Relaxed structures: P4/nmm LaOF(101) on F-43m GaAs(111)B

2 cells of LaOF(101) on 4 of GaAs(111)B, with [010] along [10-1]; the film is strained by −1.6% and −2.2% in the plane and +2.1% along its normal. The learned potential PET-MAD placed the film on the substrate, for up to three pairs of terminations. DFT then relaxed up to 6 Å on each side of the interface, with the rest of the substrate held and the rest of the film rigid, and the same atoms of each slab alone.

The interface (28 As, 24 F, 28 Ga, 24 La and 24 O atoms), relaxed in r2SCAN+rVV10:
128
Lattice="7.9899 0 0 -3.9949 6.9194 0 0 0 56" pbc="T T F"
Ga 3.992 2.481 7.339
Ga -2.154 5.673 7.34
Ga 2.153 5.671 7.335
As -0.003 0.291 7.423
As -1.746 3.308 7.422
As 1.741 3.31 7.42
As 0 6.915 7.483
Ga 0.002 0.004 9.905
Ga -1.991 3.454 9.905
Ga 1.993 3.455 9.902
Ga 0.003 6.918 9.979
As 1.993 1.155 10.769
As 6.001 1.155 10.77
As 0.002 4.604 10.769
As 3.996 4.611 10.759
Ga 1.998 1.153 13.206
Ga 5.992 1.153 13.206
Ga 0 4.613 13.206
Ga 3.995 4.613 13.206
As 0 2.307 14.021
As 3.995 2.307 14.021
As -1.998 5.766 14.021
As 1.998 5.766 14.021
Ga 0 2.307 16.468
Ga 3.995 2.307 16.468
Ga -1.998 5.766 16.468
Ga 1.998 5.766 16.468
As 0 0 17.283
As 3.995 0 17.283
As -1.997 3.46 17.283
As 1.997 3.46 17.283
Ga 0 0 19.73
Ga 3.995 0 19.73
Ga -1.997 3.46 19.73
Ga 1.997 3.46 19.73
As 1.998 1.153 20.545
As 5.992 1.153 20.545
As 0 4.613 20.545
As 3.995 4.613 20.545
Ga 1.998 1.153 22.991
Ga 5.992 1.153 22.991
Ga 0 4.613 22.991
Ga 3.995 4.613 22.991
As 0.01 2.312 23.757
As 3.984 2.312 23.754
As 1.998 5.757 23.757
As -1.999 5.767 23.951
Ga 0.126 2.386 26.171
Ga 3.869 2.38 26.168
Ga 1.992 5.63 26.172
Ga -2.013 5.791 26.509
As 4.09 0.058 27.091
As 7.872 0.072 27.102
As 5.992 3.363 27.069
As 2 3.467 27.313
Ga 5.971 1.196 28.224
O 5.987 1.103 30.039
O 1.993 1.058 30.143
F -0.029 4.624 30.2
F 4.019 4.625 30.194
La 0.064 0.086 30.79
La 3.922 0.085 30.79
La 1.995 3.271 30.917
La 5.989 3.339 31.037
O -0.028 2.228 31.729
O 4.017 2.229 31.729
F -2.002 5.743 31.823
F 1.995 5.786 31.772
O 1.995 3.408 33.354
O 5.99 3.413 33.389
F -0.018 6.846 33.373
F 4.008 6.846 33.373
La 0.006 2.38 34.118
La 3.984 2.38 34.118
La -2 5.56 34.407
La 1.995 5.554 34.367
F 1.995 1.085 35.125
F 5.99 1.085 35.125
O -0.002 4.53 35.12
O 3.993 4.53 35.12
F -0.001 2.203 36.781
F 3.994 2.203 36.781
O -2 5.679 36.787
O 1.995 5.679 36.787
La -0.009 4.661 37.528
La 3.986 4.661 37.528
La 2.003 0.905 37.774
La 5.998 0.905 37.774
F 1.995 3.361 38.521
F 5.99 3.361 38.521
O -0.002 6.806 38.516
O 3.993 6.806 38.516
O 1.995 1.036 40.182
O 5.99 1.036 40.182
F -0.001 4.479 40.176
F 3.994 4.479 40.176
La -0.009 0.018 40.923
La 3.986 0.018 40.923
La 2.003 3.181 41.17
La 5.998 3.181 41.17
O -0.002 2.163 41.912
O 3.993 2.163 41.912
F -2 5.638 41.916
F 1.995 5.638 41.916
O 1.995 3.312 43.578
O 5.99 3.312 43.578
F -0.001 6.755 43.572
F 3.994 6.755 43.572
La -0.002 2.291 44.32
La 3.993 2.291 44.32
La -1.998 5.459 44.569
La 1.997 5.459 44.569
F 1.997 0.991 45.338
F 5.992 0.991 45.338
O -0.002 4.445 45.317
O 3.993 4.445 45.317
F 0 2.105 46.914
F 3.995 2.105 46.914
O -1.998 5.594 46.947
O 1.997 5.594 46.947
La 0 4.573 47.707
La 3.995 4.573 47.707
La 1.997 0.782 47.951
La 5.992 0.782 47.951
F 1.999 3.233 48.649
F 5.994 3.233 48.649
O 0 6.731 48.665
O 3.995 6.731 48.665

The strained slab of P4/nmm LaOF(101) alone (24 F, 24 La and 24 O atoms), relaxed in r2SCAN+rVV10:
72
Lattice="7.9899 0 0 -3.9949 6.9194 0 0 0 32" pbc="T T F"
O 1.999 1.102 6.709
O 5.994 1.101 6.708
F 0.002 4.619 6.707
F 3.996 4.619 6.707
La 0 0.135 7.416
La 3.996 0.135 7.416
La 1.998 3.273 7.645
La 5.993 3.274 7.646
O 0.001 2.251 8.401
O 3.996 2.251 8.401
F -1.996 5.741 8.432
F 1.998 5.741 8.432
O 1.998 3.404 10.034
O 5.993 3.404 10.033
F 0.001 6.853 10.01
F 3.996 6.852 10.01
La 0.001 2.381 10.787
La 3.996 2.381 10.787
La -1.997 5.559 11.027
La 1.998 5.559 11.027
F 1.997 1.09 11.777
F 5.992 1.09 11.777
O 0.001 4.534 11.772
O 3.996 4.534 11.772
F 0.002 2.208 13.432
F 3.997 2.208 13.432
O -1.997 5.684 13.439
O 1.998 5.684 13.439
La -0.006 4.666 14.18
La 3.989 4.666 14.18
La 2.006 0.909 14.426
La 6.001 0.909 14.426
F 1.997 3.366 15.173
F 5.992 3.366 15.173
O 0.001 6.81 15.168
O 3.996 6.81 15.168
O 1.998 1.041 16.834
O 5.993 1.041 16.834
F 0.002 4.484 16.828
F 3.997 4.484 16.828
La -0.006 0.022 17.575
La 3.989 0.022 17.575
La 2.006 3.185 17.822
La 6.001 3.185 17.822
O 0.001 2.167 18.564
O 3.996 2.167 18.564
F -1.998 5.642 18.568
F 1.997 5.642 18.568
O 1.998 3.317 20.23
O 5.993 3.317 20.23
F 0.002 6.76 20.224
F 3.997 6.76 20.224
La 0.001 2.295 20.972
La 3.996 2.295 20.972
La -1.995 5.464 21.221
La 2 5.464 21.221
F 2 0.995 21.989
F 5.995 0.995 21.989
O 0.001 4.449 21.969
O 3.996 4.449 21.969
F 0.003 2.109 23.566
F 3.998 2.109 23.566
O -1.995 5.598 23.599
O 2 5.598 23.599
La 0.003 4.577 24.359
La 3.998 4.577 24.359
La 2 0.787 24.603
La 5.995 0.787 24.603
F 2.002 3.238 25.301
F 5.997 3.238 25.301
O 0.003 6.736 25.317
O 3.998 6.736 25.317

The interface (28 As, 24 F, 28 Ga, 24 La and 24 O atoms), relaxed in r2SCAN+rVV10:
128
Lattice="7.9899 0 0 -3.9949 6.9194 0 0 0 57.6" pbc="T T F"
As -2.003 5.761 6.955
Ga -2.003 3.704 8.513
Ga -3.782 6.794 8.522
Ga -0.223 6.79 8.524
As 5.984 1.148 9.042
Ga 1.994 3.463 9.397
As 1.994 1.129 9.662
As -0.03 4.619 9.662
As 4.017 4.624 9.665
Ga 5.992 1.155 11.759
Ga 1.997 1.166 12.083
Ga 0.011 4.606 12.083
Ga 3.985 4.607 12.086
As 0 2.307 12.817
As 3.995 2.307 12.817
As -1.998 5.766 12.817
As 1.998 5.766 12.817
Ga 0 2.307 15.264
Ga 3.995 2.307 15.264
Ga -1.998 5.766 15.264
Ga 1.998 5.766 15.264
As 0 0 16.079
As 3.995 0 16.079
As -1.997 3.46 16.079
As 1.997 3.46 16.079
Ga 0 0 18.526
Ga 3.995 0 18.526
Ga -1.997 3.46 18.526
Ga 1.997 3.46 18.526
As 1.998 1.153 19.341
As 5.992 1.153 19.341
As 0 4.613 19.341
As 3.995 4.613 19.341
Ga 1.998 1.153 21.788
Ga 5.992 1.153 21.788
Ga 0 4.613 21.788
Ga 3.995 4.613 21.788
As 0 2.307 22.603
As 3.995 2.307 22.603
As -1.998 5.766 22.603
As 1.998 5.766 22.603
Ga -0.021 2.281 25.047
Ga -2.029 5.767 25.047
Ga 3.98 2.309 25.074
Ga 2.003 5.778 25.051
As 3.986 6.916 25.84
As -1.98 3.473 25.892
As 1.942 3.476 25.87
As -0.018 6.881 25.87
Ga 3.96 0.507 28.258
Ga 2.421 3.18 28.25
Ga 5.53 3.196 28.291
Ga 3.986 6.913 28.267
As 6.044 1.082 29.309
As 3.951 4.689 29.312
As 1.9 1.109 29.353
O -3.961 6.864 31.919
O -1.945 3.418 31.977
F 2.046 3.45 32.014
F 0.077 6.851 32.005
La 6.177 1.191 32.674
La 4.184 4.643 32.676
La 1.914 1.03 32.907
La -0.085 4.489 32.943
O 0.022 2.226 33.677
F 4.048 2.259 33.683
O -1.989 5.713 33.679
F 2.068 5.735 33.712
O 2.026 1.095 35.311
F 6.001 1.089 35.296
O 0.022 4.55 35.312
F 4.008 4.539 35.294
La 0.137 2.304 36.061
La -1.865 5.773 36.061
La 3.888 2.169 36.299
La 1.891 5.629 36.302
O 2.001 3.385 37.047
O 0.003 6.845 37.047
F 6.008 3.394 37.052
F 4.011 6.854 37.052
F -0.014 2.221 38.708
O 3.994 2.231 38.714
F -2.011 5.681 38.708
O 1.997 5.691 38.714
La 2.111 3.457 39.455
La 0.113 6.917 39.455
La 5.856 3.297 39.701
La 3.859 6.756 39.701
F 1.987 1.072 40.448
O 5.969 1.064 40.443
F -0.01 4.532 40.448
O 3.972 4.524 40.443
F 1.957 3.36 42.103
O 5.966 3.369 42.11
F -0.04 6.819 42.103
O 3.968 6.829 42.11
La 6.08 1.136 42.85
La 4.082 4.596 42.85
La 1.835 0.975 43.097
La -0.163 4.435 43.097
O -0.049 2.202 43.839
F 3.958 2.21 43.844
O -2.047 5.662 43.839
F 1.961 5.67 43.844
O 1.944 1.048 45.505
F 5.926 1.038 45.499
O -0.053 4.507 45.505
F 3.929 4.497 45.499
La 0.062 2.266 46.247
La -1.936 5.726 46.247
La 3.805 2.119 46.496
La 1.808 5.579 46.496
O 1.927 3.343 47.244
O -0.07 6.803 47.244
F 5.928 3.344 47.265
F 3.93 6.804 47.265
F -0.098 2.171 48.841
F -2.096 5.631 48.841
O 3.921 2.186 48.874
O 1.924 5.646 48.874
La 2.038 3.406 49.634
La 0.041 6.865 49.634
La 5.747 3.241 49.878
La 3.75 6.7 49.878
F 1.878 1.005 50.576
O 5.906 1.025 50.592
F -0.119 4.464 50.576
O 3.908 4.485 50.592
